Relaxed point defects in Sr2Hf7O16 (R-3)

Each is one defect in a periodic cell, named by the atoms that it adds and removes. Nearby atoms may have rearranged, and its site needn't be the most stable one. Unless it was free, the lattice is the bulk crystal's, which may come from another functional.

One O vacancy (Hf21O47Sr6, charge +2), loosely relaxed in r2SCAN:
74
Lattice="-3.1878 -1.8405 -8.8884 9.5634 -5.5215 0 0 -11.0429 0" pbc="T T T"
Sr 0.011 -14.711 -8.876
Sr 3.22 -16.538 -8.85
Hf -0.035 -7.378 -8.823
O 4.074 -14.369 -7.774
O 4.106 -11.388 -7.758
O -2.318 -3.368 -7.758
O 1.47 -12.875 -7.731
O -2.311 -11.368 -7.713
O 0.832 -8.883 -7.741
O -1.815 -7.476 -7.707
O 4.642 -7.335 -7.731
O 0.929 -5.878 -7.713
O 0.065 -11.047 -6.356
O 3.143 -9.257 -6.377
O 6.414 -11.062 -6.289
O 0.006 -3.696 -6.276
O 3.309 -5.514 -6.182
O 6.19 -15.061 -5.886
Hf 3.914 -7.48 -5.875
Hf 4.178 -14.729 -5.829
Hf 0.852 -12.879 -5.812
Hf 7.192 -12.913 -5.764
Hf -1.829 -10.887 -5.821
Hf 4.396 -10.867 -5.824
Hf 1.162 -9.414 -5.811
Hf 1.197 -5.353 -5.801
Hf -2.01 -3.901 -5.841
O 4.995 -12.899 -5.279
O -0.959 -8.913 -5.294
O 5.39 -8.882 -5.298
O 1.802 -7.446 -5.263
O -1.414 -1.874 -5.271
O 2.205 -14.373 -5.209
O 2.38 -11.318 -5.234
O -0.814 -5.835 -5.25
O 4.176 -6.952 -3.835
O 7.632 -16.484 -3.7
O 7.213 -12.667 -3.652
O 0.926 -9.556 -3.668
O 7.341 -9.515 -3.687
O 4.174 -4.012 -3.65
O 0.803 -12.602 -3.648
O 4.617 -10.973 -3.64
O 1.418 -5.448 -3.648
Hf 8.383 -14.538 -3.074
Hf 2.359 -11.033 -3.096
Hf 5.252 -8.987 -3.12
Hf 8.38 -7.557 -3.067
Hf 1.995 -7.485 -3.097
Hf -0.841 -5.536 -3.091
Hf 5.196 -13.059 -3.039
Hf 2.011 -3.476 -3.026
Hf 5.503 -5.47 -2.922
O 3.217 -9.111 -2.726
O 3.179 -12.884 -2.619
O 0.016 -7.373 -2.626
O 6.377 -7.347 -2.578
O -0.004 -3.687 -2.58
O 6.381 -14.694 -2.47
O 8.731 -15.053 -1.163
O 8.115 -11.084 -1.179
O 1.783 -11.017 -1.151
O 5.507 -9.509 -1.174
O 2.326 -6.991 -1.18
O 8.681 -7.013 -1.154
O 5.459 -12.525 -1.135
O 4.947 -5.536 -1.072
O 2.327 -3.996 -1.104
Sr 3.21 -9.187 -0.057
Sr 9.546 -12.919 -0.024
Hf 0.024 -11.047 -0.012
Hf 6.369 -11.009 -0.039
Sr 9.557 -9.219 -0.004
Sr 6.384 -7.389 -0.01

One Hf vacancy (Hf20O48Sr6, charge -4), loosely relaxed in r2SCAN:
74
Lattice="-3.1878 -1.8405 -8.8884 9.5634 -5.5215 0 0 -11.0429 0" pbc="T T T"
Hf 6.36 -18.343 -8.877
Hf 3.174 -12.871 -8.878
Sr -0.021 -11.04 -8.861
Sr 3.194 -9.198 -8.876
O 1.412 -12.851 -7.751
O 4.086 -11.363 -7.752
O 0.894 -8.903 -7.808
O 0.906 -5.862 -7.775
O 4.026 -14.383 -7.739
O 4.616 -7.458 -7.711
O -1.735 -7.29 -7.749
O -2.307 -3.435 -7.734
O -2.205 -11.439 -7.638
O 3.2 -5.521 -6.359
O 0.019 -3.708 -6.36
O 6.366 -14.701 -6.291
O 6.372 -11.067 -6.278
O 3.177 -9.232 -6.267
O 0.035 -11.055 -6.248
Hf 4.359 -14.945 -5.804
Hf 0.832 -12.887 -5.791
Hf 7.278 -12.898 -5.757
Hf 4.374 -10.873 -5.797
Hf 1.126 -9.382 -5.808
Hf 4.008 -7.358 -5.812
Hf 1.217 -5.328 -5.831
Hf -2.003 -3.905 -5.812
Hf -1.952 -10.763 -5.716
O -0.88 -8.84 -5.486
O 2.219 -14.404 -5.277
O 2.397 -11.424 -5.272
O 5.431 -8.866 -5.251
O 1.795 -7.386 -5.313
O -0.799 -5.769 -5.253
O 5.511 -5.757 -5.283
O -1.319 -1.968 -5.258
O 4.923 -12.972 -5.221
O 1.23 -9.479 -3.789
O 7.628 -16.643 -3.698
O 7.032 -12.312 -3.713
O 4.499 -10.893 -3.67
O 4.014 -7.176 -3.676
O 1.487 -5.444 -3.715
O 4.058 -4.11 -3.714
O 0.829 -12.631 -3.635
O 7.313 -9.462 -3.643
Hf 5.25 -13.084 -3.075
Hf 2.383 -11.028 -3.09
Hf 5.172 -8.964 -3.07
Hf 1.932 -7.584 -3.098
Hf 8.326 -7.543 -3.087
Hf -0.893 -5.625 -3.072
Hf 5.584 -5.491 -3.104
Hf 2.019 -3.494 -3.1
O 6.222 -14.707 -2.578
O 3.214 -12.905 -2.634
O 0.055 -7.266 -2.567
O 0.001 -3.727 -2.616
O 6.333 -7.373 -2.521
O 3.208 -9.188 -2.42
O 1.754 -11.091 -1.152
O 2.334 -3.985 -1.158
O 5.456 -12.5 -1.13
O 8.092 -11.044 -1.12
O 5.529 -9.514 -1.127
O 2.306 -7.019 -1.137
O 8.677 -7.043 -1.145
O 4.937 -5.561 -1.148
O 8.699 -14.987 -0.777
Sr 6.435 -14.712 -0.121
Sr -0.021 -7.38 -0.057
Hf 3.198 -5.537 -0.016
Sr 0.002 -3.686 -0.018
Sr 3.18 -1.849 -0.007

One Hf vacancy (Hf20O48Sr6, charge -3, atomic moments summing to 0.8 μB), loosely relaxed in r2SCAN:
74
Lattice="-3.1878 -1.8405 -8.8884 9.5634 -5.5215 0 0 -11.0429 0" pbc="T T T"
Hf 3.17 -12.87 -8.883
Sr -0.024 -11.036 -8.878
Sr 3.185 -9.198 -8.88
Hf -3.128 -1.937 -8.828
O 1.411 -12.853 -7.758
O 4.088 -11.363 -7.761
O 0.889 -8.904 -7.813
O -1.743 -7.292 -7.75
O 0.91 -5.856 -7.774
O 4.03 -14.387 -7.745
O -2.294 -11.425 -7.7
O 4.644 -7.406 -7.74
O -2.299 -3.442 -7.742
O 3.199 -5.523 -6.351
O 0.009 -3.71 -6.353
O 6.369 -14.699 -6.293
O 0.009 -11.062 -6.28
O 6.378 -11.06 -6.289
O 3.185 -9.22 -6.281
Hf 4.357 -14.94 -5.806
Hf 0.834 -12.886 -5.806
Hf 4.376 -10.872 -5.811
Hf 1.117 -9.383 -5.82
Hf 4.014 -7.35 -5.808
Hf 1.218 -5.33 -5.821
Hf -1.999 -3.93 -5.777
Hf 7.274 -12.894 -5.748
Hf -1.959 -10.756 -5.713
O -0.887 -8.848 -5.479
O 2.214 -14.41 -5.27
O 2.391 -11.417 -5.28
O 5.438 -8.863 -5.258
O 1.792 -7.393 -5.307
O 5.516 -5.748 -5.27
O -1.336 -1.964 -5.266
O 4.932 -12.971 -5.225
O -0.799 -5.775 -5.245
O 1.22 -9.485 -3.794
O 7.634 -16.627 -3.703
O 7.035 -12.316 -3.707
O 4.502 -10.898 -3.679
O 7.321 -9.469 -3.654
O 4.015 -7.174 -3.68
O 1.475 -5.454 -3.701
O 4.08 -4.086 -3.705
O 0.821 -12.626 -3.647
Hf 5.253 -13.099 -3.072
Hf 2.386 -11.035 -3.107
Hf 5.168 -8.963 -3.069
Hf 1.927 -7.585 -3.092
Hf 8.327 -7.547 -3.106
Hf -0.891 -5.644 -3.064
Hf 5.586 -5.483 -3.087
Hf 2.02 -3.497 -3.095
O 3.21 -12.903 -2.631
O -0.004 -3.721 -2.619
O 6.257 -14.707 -2.536
O 6.344 -7.372 -2.532
O 0.043 -7.296 -2.537
O 3.201 -9.195 -2.433
O 1.734 -11.104 -1.152
O 5.452 -12.505 -1.126
O 8.099 -11.04 -1.115
O 5.526 -9.511 -1.13
O 2.299 -7.016 -1.131
O 8.689 -7.022 -1.146
O 4.941 -5.555 -1.133
O 2.33 -3.982 -1.15
O 8.738 -14.961 -0.788
Sr 6.37 -14.694 -0.08
Sr 3.206 -12.898 -0.014
Sr 0.008 -7.283 -0.018
Hf 3.2 -5.537 -0.017
Sr -0.004 -3.702 -0.028

One interstitial O atom (Hf21O49Sr6, charge -2), loosely relaxed in r2SCAN:
76
Lattice="-3.1878 -1.8405 -8.8884 9.5634 -5.5215 0 0 -11.0429 0" pbc="T T T"
Hf 3.193 -12.888 -8.881
Sr 3.156 -9.216 -8.873
Sr 0.03 -3.706 -8.873
Hf 6.381 -7.358 -8.792
O -2.19 -11.174 -7.97
O 4.411 -7.338 -7.972
O -2.219 -3.567 -7.965
O 0.84 -8.903 -7.759
O -1.752 -7.333 -7.759
O 0.912 -5.866 -7.759
O 4.043 -14.417 -7.732
O 1.44 -12.855 -7.722
O 4.087 -11.386 -7.725
O 6.389 -7.361 -6.522
O 6.414 -14.753 -6.293
O -0.059 -11.043 -6.262
O 6.402 -11.002 -6.254
O 3.191 -9.144 -6.289
O 3.216 -5.577 -6.257
O -0.041 -3.702 -6.292
Hf -2.135 -11.104 -5.95
Hf 4.338 -7.338 -5.951
Hf 7.398 -9.166 -5.948
Hf 4.35 -14.917 -5.782
Hf 0.851 -12.871 -5.773
Hf 7.268 -12.865 -5.801
Hf 4.361 -10.862 -5.775
Hf 1.118 -9.365 -5.799
Hf 1.172 -5.392 -5.807
O 2.244 -14.392 -5.239
O 4.966 -12.952 -5.237
O 2.35 -11.302 -5.234
O -0.884 -8.75 -5.201
O 1.607 -7.435 -5.205
O -0.761 -5.902 -5.213
O 5.318 -9.042 -5.14
O 5.458 -5.604 -5.138
O -1.198 -1.925 -5.122
O 7.736 -16.496 -3.676
O 7.34 -9.503 -3.674
O 4.04 -7.142 -3.695
O 0.88 -12.64 -3.582
O 7.17 -12.603 -3.634
O 4.557 -11.004 -3.591
O 0.956 -9.568 -3.627
O 1.437 -5.431 -3.642
O 4.135 -3.967 -3.596
Hf 8.412 -14.547 -3.102
Hf 5.182 -13.07 -3.069
Hf 5.187 -9.002 -3.061
Hf 2.008 -7.542 -3.137
Hf -0.859 -5.535 -3.141
Hf 5.558 -5.509 -3.057
Hf 2.027 -3.472 -3.063
Hf 2.341 -11.063 -3.033
Hf 8.397 -7.569 -3.029
O 6.385 -14.711 -2.557
O 3.194 -12.887 -2.553
O 3.179 -9.195 -2.56
O 0 -7.357 -2.616
O 6.373 -7.364 -2.597
O 0.003 -3.706 -2.563
O 8.735 -15.067 -1.161
O 8.084 -11.075 -1.171
O 2.302 -6.987 -1.183
O 5.483 -12.534 -1.134
O 1.749 -11.066 -1.116
O 5.525 -9.527 -1.129
O 8.68 -7.021 -1.117
O 4.927 -5.547 -1.138
O 2.34 -4.003 -1.14
Sr 6.353 -14.702 -0.027
Sr 3.214 -9.18 -0.025
Sr 0.006 -7.329 -0.037
Hf 3.181 -5.528 -0.009
Sr -0.003 -3.73 -0.023

One interstitial Sr atom (Hf21O48Sr7, charge +2), loosely relaxed in r2SCAN:
76
Lattice="-3.1878 -1.8405 -8.8884 9.5634 -5.5215 0 0 -11.0429 0" pbc="T T T"
Hf -0.016 -7.291 -8.874
Sr -3.174 -5.51 -8.882
Sr 3.175 -5.506 -8.859
Sr 0.001 -3.678 -8.87
Hf -3.162 -1.854 -8.864
Sr -3.159 -9.183 -8.84
O 4.094 -14.463 -7.76
O 1.472 -12.983 -7.713
O 4.202 -11.485 -7.688
O -2.254 -11.408 -7.726
O 0.792 -8.754 -7.667
O 4.646 -7.361 -7.717
O -1.755 -7.315 -7.723
O 0.912 -5.823 -7.735
O -2.327 -3.358 -7.73
Sr 2.036 -10.783 -7.608
O 6.405 -14.745 -6.296
O 6.418 -11.017 -6.261
O 3.219 -5.531 -6.277
O -0.02 -3.687 -6.287
O 0.078 -10.993 -6.2
O 3.129 -9.236 -6.149
Hf 4.389 -14.954 -5.8
Hf 7.186 -12.847 -5.789
Hf -1.981 -10.88 -5.787
Hf 4.045 -7.371 -5.782
Hf 1.214 -5.285 -5.802
Hf -2.012 -3.87 -5.793
Hf 0.835 -12.938 -5.743
Hf 4.469 -10.872 -5.708
Hf 0.91 -9.068 -5.655
O 2.22 -14.442 -5.224
O 5.046 -12.965 -5.224
O 2.513 -11.552 -5.246
O 5.434 -8.871 -5.203
O -1.011 -8.81 -5.174
O 1.783 -7.327 -5.202
O -0.799 -5.796 -5.221
O 5.566 -5.795 -5.243
O -1.383 -1.896 -5.227
O 4.168 -4 -3.666
O 7.785 -16.465 -3.644
O 0.842 -12.631 -3.636
O 7.214 -12.619 -3.605
O 4.645 -10.977 -3.603
O 0.958 -9.537 -3.645
O 7.348 -9.525 -3.629
O 4.037 -7.089 -3.632
O 1.422 -5.436 -3.606
Hf 2.36 -11.093 -3.152
Hf 5.202 -13.101 -3.083
Hf 8.4 -7.564 -3.091
Hf -0.797 -5.544 -3.106
Hf 5.533 -5.518 -3.105
Hf 2.029 -3.475 -3.054
Hf 8.373 -14.52 -2.985
Hf 5.24 -8.999 -3.04
Hf 2.039 -7.488 -3.041
O 3.211 -12.883 -2.592
O 3.194 -9.21 -2.621
O 0.029 -7.372 -2.602
O 6.401 -7.343 -2.61
O 0.007 -3.679 -2.573
O 6.374 -14.733 -2.535
O 1.716 -11.083 -1.196
O 8.705 -6.992 -1.169
O 4.915 -5.528 -1.164
O 8.707 -15.017 -1.078
O 5.502 -12.587 -1.135
O 8.179 -11.106 -1.147
O 5.547 -9.494 -1.069
O 2.301 -7.013 -1.121
O 2.327 -3.961 -1.125
Sr 2.893 -9.238 -0.227
Sr 6.544 -7.039 -0.206
Hf 6.497 -11.211 -0.086

One interstitial Sr atom (Hf21O48Sr7, charge +1, atomic moments summing to 0.8 μB), loosely relaxed in r2SCAN:
76
Lattice="-3.1878 -1.8405 -8.8884 9.5634 -5.5215 0 0 -11.0429 0" pbc="T T T"
Sr 3.182 -16.537 -8.868
Sr 6.386 -14.694 -8.854
Hf -0.017 -7.297 -8.885
Sr -3.178 -5.511 -8.877
Sr -0.006 -3.671 -8.869
Hf -3.166 -1.844 -8.865
O 4.087 -14.45 -7.76
O 1.468 -13.048 -7.704
O 4.235 -11.488 -7.67
O -2.265 -11.398 -7.732
O 0.797 -8.77 -7.733
O -1.753 -7.315 -7.729
O 4.643 -7.346 -7.725
O 0.913 -5.826 -7.74
O -2.334 -3.355 -7.723
Sr 2.032 -10.829 -7.526
O 6.391 -14.744 -6.33
O 3.228 -5.514 -6.292
O -0.031 -3.709 -6.279
O 0.043 -11.039 -6.203
O 6.433 -11.024 -6.248
O 3.179 -9.224 -6.162
Hf 4.39 -14.943 -5.808
Hf 7.2 -12.867 -5.788
Hf -1.976 -10.867 -5.786
Hf 4.046 -7.359 -5.781
Hf 1.221 -5.304 -5.8
Hf -2.014 -3.874 -5.786
Hf 0.812 -12.948 -5.739
Hf 4.48 -10.857 -5.703
Hf 0.955 -9.113 -5.712
O 2.214 -14.446 -5.217
O 5.053 -12.963 -5.221
O 2.516 -11.545 -5.213
O -1.038 -8.853 -5.18
O 5.452 -8.859 -5.2
O 1.846 -7.321 -5.222
O -0.787 -5.819 -5.214
O 5.567 -5.779 -5.236
O -1.401 -1.909 -5.211
O 4.167 -3.995 -3.662
O 7.787 -16.481 -3.634
O 0.835 -12.627 -3.624
O 7.216 -12.617 -3.606
O 4.654 -10.971 -3.595
O 0.961 -9.526 -3.645
O 7.349 -9.529 -3.621
O 4.044 -7.088 -3.625
O 1.419 -5.436 -3.607
Hf 5.204 -13.094 -3.078
Hf 2.357 -11.083 -3.15
Hf 8.396 -7.562 -3.077
Hf 2.025 -7.502 -3.072
Hf -0.802 -5.544 -3.098
Hf 5.54 -5.514 -3.104
Hf 2.028 -3.469 -3.056
Hf 8.386 -14.521 -3.015
Hf 5.233 -8.99 -3.04
O 3.208 -12.879 -2.592
O 3.193 -9.206 -2.62
O 0.023 -7.371 -2.601
O 6.397 -7.34 -2.597
O 0.009 -3.677 -2.572
O 6.383 -14.73 -2.547
O 1.721 -11.076 -1.186
O 8.167 -11.092 -1.152
O 8.694 -7.001 -1.151
O 4.919 -5.51 -1.168
O 8.71 -15.018 -1.093
O 5.5 -12.58 -1.142
O 5.527 -9.474 -1.077
O 2.289 -7.001 -1.147
O 2.323 -3.952 -1.127
Sr 2.904 -9.197 -0.218
Sr 6.504 -7.055 -0.172
Hf 6.469 -11.176 -0.067

One interstitial Hf atom (Hf22O48Sr6, charge +4), loosely relaxed in r2SCAN:
76
Lattice="-3.1878 -1.8405 -8.8884 9.5634 -5.5215 0 0 -11.0429 0" pbc="T T T"
Hf -0.004 -7.357 -8.86
Sr 6.367 -14.701 -8.836
O 1.451 -12.852 -7.761
O 4.086 -11.376 -7.766
O 4.03 -14.409 -7.747
O -2.345 -11.48 -7.664
O 0.856 -8.891 -7.727
O -1.754 -7.334 -7.73
O 4.717 -7.346 -7.667
O 0.9 -5.863 -7.726
O -2.392 -3.273 -7.679
Hf 6.349 -7.366 -6.509
O 6.378 -14.713 -6.272
O 0.001 -11.039 -6.284
O 6.386 -11.045 -6.307
O 3.167 -9.207 -6.283
O 3.181 -5.528 -6.283
O 0.016 -3.691 -6.3
Hf 4.359 -10.899 -5.859
Hf 4.312 -14.872 -5.827
Hf 0.914 -12.874 -5.843
Hf 7.185 -12.87 -5.823
Hf 1.172 -9.412 -5.818
Hf 1.194 -5.314 -5.809
Hf -1.843 -10.595 -5.675
Hf 3.695 -7.347 -5.658
Hf -1.859 -4.165 -5.699
O 2.251 -14.393 -5.257
O 4.963 -12.937 -5.264
O 2.366 -11.327 -5.278
O 5.438 -8.779 -5.289
O 5.622 -5.861 -5.282
O -1.508 -1.952 -5.297
O -0.923 -8.807 -5.232
O 1.708 -7.432 -5.215
O -0.796 -5.843 -5.231
O 7.832 -16.446 -3.675
O 0.797 -12.622 -3.694
O 7.22 -12.626 -3.652
O 4.596 -10.946 -3.699
O 7.358 -9.584 -3.691
O 3.955 -7.083 -3.658
O 4.156 -4.034 -3.676
O 0.952 -9.532 -3.641
O 1.396 -5.461 -3.633
Hf 2.392 -11.056 -3.163
Hf 8.382 -14.443 -3.075
Hf 5.198 -13.069 -3.078
Hf 5.199 -9.026 -3.05
Hf 8.378 -7.593 -3.142
Hf 2.034 -3.5 -3.062
Hf 1.975 -7.561 -2.976
Hf -0.803 -5.551 -3.003
Hf 5.509 -5.515 -3.036
O 6.379 -7.365 -2.692
O 6.38 -14.727 -2.58
O 3.191 -12.881 -2.648
O 3.196 -9.207 -2.579
O -0.005 -3.674 -2.581
O -0.003 -7.364 -2.533
O 5.481 -12.538 -1.16
O 1.791 -11.082 -1.197
O 5.538 -9.501 -1.157
O 8.625 -7.046 -1.203
O 8.684 -14.996 -1.148
O 8.152 -11.062 -1.114
O 2.282 -7.051 -1.087
O 4.942 -5.567 -1.139
O 2.345 -3.993 -1.139
Hf 0.012 -11.05 -0.425
Sr 6.349 -14.707 -0.008
Sr 3.228 -12.893 -0.018
Hf 6.38 -11.05 -0.019
Sr 3.218 -9.205 -0.007
Sr 6.353 -7.38 -0.002
Sr 0.003 -3.699 -0.022

One interstitial Hf atom (Hf22O48Sr6, charge +3, atomic moments summing to 0.9 μB), loosely relaxed in r2SCAN:
76
Lattice="-3.1878 -1.8405 -8.8884 9.5634 -5.5215 0 0 -11.0429 0" pbc="T T T"
Sr 3.161 -9.217 -8.887
Hf -0.002 -7.357 -8.862
Sr 6.375 -14.7 -8.833
O 1.452 -12.851 -7.755
O 4.084 -11.377 -7.761
O 4.032 -14.408 -7.745
O -2.279 -11.368 -7.662
O 0.853 -8.886 -7.721
O -1.747 -7.333 -7.723
O 4.592 -7.348 -7.665
O 0.897 -5.866 -7.721
O -2.325 -3.382 -7.683
Hf 6.359 -7.363 -6.669
O 6.375 -14.698 -6.257
O 6.379 -11.059 -6.285
O 0.014 -11.039 -6.259
O 3.157 -9.221 -6.264
O 3.171 -5.516 -6.267
O 0.029 -3.69 -6.276
Hf 4.317 -14.88 -5.823
Hf 0.914 -12.87 -5.831
Hf 7.195 -12.868 -5.811
Hf 4.358 -10.898 -5.848
Hf 1.167 -9.41 -5.804
Hf 1.194 -5.319 -5.799
Hf -1.858 -10.61 -5.684
Hf 3.723 -7.351 -5.68
Hf -1.872 -4.139 -5.712
O 2.37 -11.337 -5.261
O 5.445 -8.779 -5.324
O 5.617 -5.861 -5.318
O -1.519 -1.944 -5.321
O 2.257 -14.385 -5.246
O 4.956 -12.941 -5.25
O -0.924 -8.815 -5.226
O 1.717 -7.431 -5.215
O -0.802 -5.834 -5.226
O 7.824 -16.458 -3.662
O 0.797 -12.626 -3.682
O 4.598 -10.945 -3.691
O 7.346 -9.578 -3.681
O 3.968 -7.079 -3.659
O 4.153 -4.039 -3.675
O 7.218 -12.627 -3.642
O 0.957 -9.532 -3.629
O 1.401 -5.459 -3.632
Hf 8.38 -14.454 -3.061
Hf 5.195 -13.074 -3.079
Hf 2.396 -11.051 -3.138
Hf 5.209 -9.019 -3.069
Hf 8.371 -7.587 -3.139
Hf 5.509 -5.527 -3.056
Hf 2.03 -3.496 -3.064
Hf 1.982 -7.557 -2.99
Hf -0.81 -5.549 -3.011
O 6.373 -7.365 -2.685
O 6.371 -14.73 -2.588
O 3.194 -12.886 -2.645
O 3.204 -9.197 -2.587
O -0.005 -3.681 -2.59
O 0.001 -7.36 -2.548
O 5.481 -12.538 -1.159
O 1.845 -11.077 -1.176
O 5.542 -9.508 -1.168
O 8.6 -7.095 -1.191
O 4.934 -5.567 -1.151
O 8.655 -14.953 -1.13
O 8.147 -11.065 -1.118
O 2.285 -7.044 -1.096
O 2.344 -3.995 -1.141
Hf 0.007 -11.053 -0.458
Sr 3.22 -12.896 -0.005
Hf 6.378 -11.048 -0.019
Sr 3.215 -9.2 -0.002
Sr 0.005 -3.698 -0.018
Sr 6.345 -3.671 -0.004

O in place of one Sr atom (Hf21O49Sr5, charge -4), loosely relaxed in r2SCAN:
75
Lattice="-3.1878 -1.8405 -8.8884 9.5634 -5.5215 0 0 -11.0429 0" pbc="T T T"
Sr 0.224 -10.9 -8.815
O 4.029 -14.557 -7.824
O 1.431 -12.869 -7.812
O -2.131 -11.354 -7.819
O -1.863 -7.216 -7.826
O 0.89 -5.809 -7.824
O -2.322 -3.388 -7.826
O 4.122 -11.645 -7.693
O 0.589 -8.748 -7.653
O 4.84 -7.17 -7.679
O 3.168 -9.2 -6.9
O 6.394 -14.722 -6.494
O -0.01 -3.677 -6.359
O 6.301 -11.006 -6.279
O 3.183 -5.601 -6.28
O 0.075 -11.001 -6.247
Hf 4.385 -14.987 -5.878
Hf 0.847 -12.872 -5.855
Hf 7.157 -12.861 -5.877
Hf -1.969 -10.812 -5.865
Hf 4.252 -10.729 -5.907
Hf 1.32 -9.359 -5.874
Hf 3.967 -7.512 -5.912
Hf 1.192 -5.323 -5.874
Hf -2.038 -3.876 -5.869
O 5.496 -8.786 -5.364
O 2.247 -14.414 -5.338
O 5.05 -13.055 -5.261
O 2.403 -11.438 -5.343
O -1.049 -8.879 -5.255
O 1.65 -7.392 -5.334
O -0.858 -5.787 -5.328
O -1.4 -1.891 -5.326
O 5.593 -5.654 -5.245
O 3.172 -9.207 -4.554
O 7.843 -16.511 -3.687
O 0.831 -12.692 -3.736
O 7.21 -12.613 -3.671
O 4.669 -11.016 -3.694
O 0.898 -9.592 -3.661
O 7.345 -9.551 -3.749
O 3.974 -6.998 -3.706
O 1.34 -5.384 -3.737
O 4.101 -3.997 -3.677
Hf 2.444 -10.928 -3.162
Hf 5.119 -9.028 -3.154
Hf 2.086 -7.662 -3.166
Hf -0.824 -5.538 -3.153
Hf 8.404 -14.523 -3.141
Hf 5.183 -13.106 -3.128
Hf 8.34 -7.525 -3.12
Hf 5.494 -5.564 -3.111
Hf 1.984 -3.435 -3.132
O 6.33 -7.394 -2.761
O 6.389 -14.761 -2.657
O 3.186 -12.835 -2.708
O 0.051 -7.376 -2.729
O -0.051 -3.675 -2.591
O 3.21 -9.171 -2.247
O 5.602 -9.709 -1.318
O 8.745 -6.923 -1.27
O 8.731 -14.997 -1.182
O 5.467 -12.663 -1.166
O 1.768 -11.09 -1.237
O 8.148 -11.14 -1.209
O 2.26 -6.937 -1.242
O 4.796 -5.465 -1.245
O 2.266 -3.895 -1.188
Sr 3.177 -12.851 -0.075
Hf 6.386 -11.094 -0.07
Hf 0.043 -11.024 -0.064
Sr 9.385 -9.11 -0.064
Sr 0.04 -7.359 -0.079
Hf 3.134 -5.485 -0.057
Sr 6.388 -3.864 -0.046

O in place of one Sr atom (Hf21O49Sr5, charge -1, atomic moments summing to 0.9 μB), loosely relaxed in r2SCAN:
75
Lattice="-3.1878 -1.8405 -8.8884 9.5634 -5.5215 0 0 -11.0429 0" pbc="T T T"
Sr 0.002 -14.707 -8.879
O 1.77 -9.464 -7.916
O 4.042 -14.509 -7.775
O 1.418 -12.888 -7.775
O -2.202 -11.351 -7.779
O -1.762 -7.308 -7.771
O 0.861 -5.868 -7.78
O -2.311 -3.368 -7.76
O 4.064 -11.549 -7.67
O 4.778 -7.26 -7.683
O 0.684 -8.672 -7.618
O 6.396 -14.719 -6.345
O 0.037 -11.012 -6.32
O 6.369 -11.036 -6.286
O 3.173 -5.558 -6.265
O 0.009 -3.705 -6.304
O 3.249 -9.187 -6.02
Hf 4.365 -14.948 -5.84
Hf 0.831 -12.876 -5.846
Hf 7.221 -12.867 -5.829
Hf 4.365 -10.911 -5.83
Hf -1.969 -10.831 -5.839
Hf 4.128 -7.348 -5.823
Hf 1.177 -5.374 -5.831
Hf -2.026 -3.875 -5.82
Hf 1.22 -9.472 -5.677
O 2.241 -14.386 -5.281
O -1.357 -1.902 -5.271
O 5 -12.988 -5.246
O 2.352 -11.35 -5.244
O -0.95 -8.887 -5.236
O 5.543 -8.791 -5.236
O 1.678 -7.446 -5.236
O -0.836 -5.804 -5.249
O 5.576 -5.74 -5.248
O 7.843 -16.495 -3.679
O 0.867 -12.651 -3.678
O 4.576 -10.992 -3.677
O 7.324 -9.585 -3.661
O 4.001 -7.042 -3.677
O 1.41 -5.425 -3.662
O 4.138 -3.994 -3.669
O 7.204 -12.65 -3.649
O 0.982 -9.582 -3.642
Hf 1.98 -3.422 -3.159
Hf 8.394 -14.533 -3.081
Hf 5.202 -13.126 -3.075
Hf 2.419 -11.065 -3.07
Hf 5.273 -9.023 -3.078
Hf 2.026 -7.522 -3.107
Hf 8.372 -7.505 -3.074
Hf 5.509 -5.569 -3.074
Hf -0.84 -5.54 -3.088
O 6.381 -7.362 -2.659
O 6.396 -14.772 -2.605
O 3.204 -12.897 -2.616
O 3.213 -9.169 -2.625
O 0.024 -7.375 -2.643
O -0.03 -3.678 -2.632
O 8.738 -15.023 -1.156
O 8.138 -11.098 -1.155
O 5.522 -9.719 -1.248
O 2.293 -6.996 -1.151
O 8.822 -6.936 -1.241
O 4.767 -5.447 -1.233
O 2.197 -3.869 -1.165
O 5.481 -12.651 -1.137
O 1.842 -11.04 -1.147
Hf 3.06 -5.333 -0.179
Sr 3.263 -9.236 -0.097
Hf 6.373 -11.092 -0.016
Hf 0.031 -11.034 -0.011
Sr 9.365 -9.088 -0.026
Sr 0.002 -7.368 -0.001
Sr 6.383 -3.86 -0.012
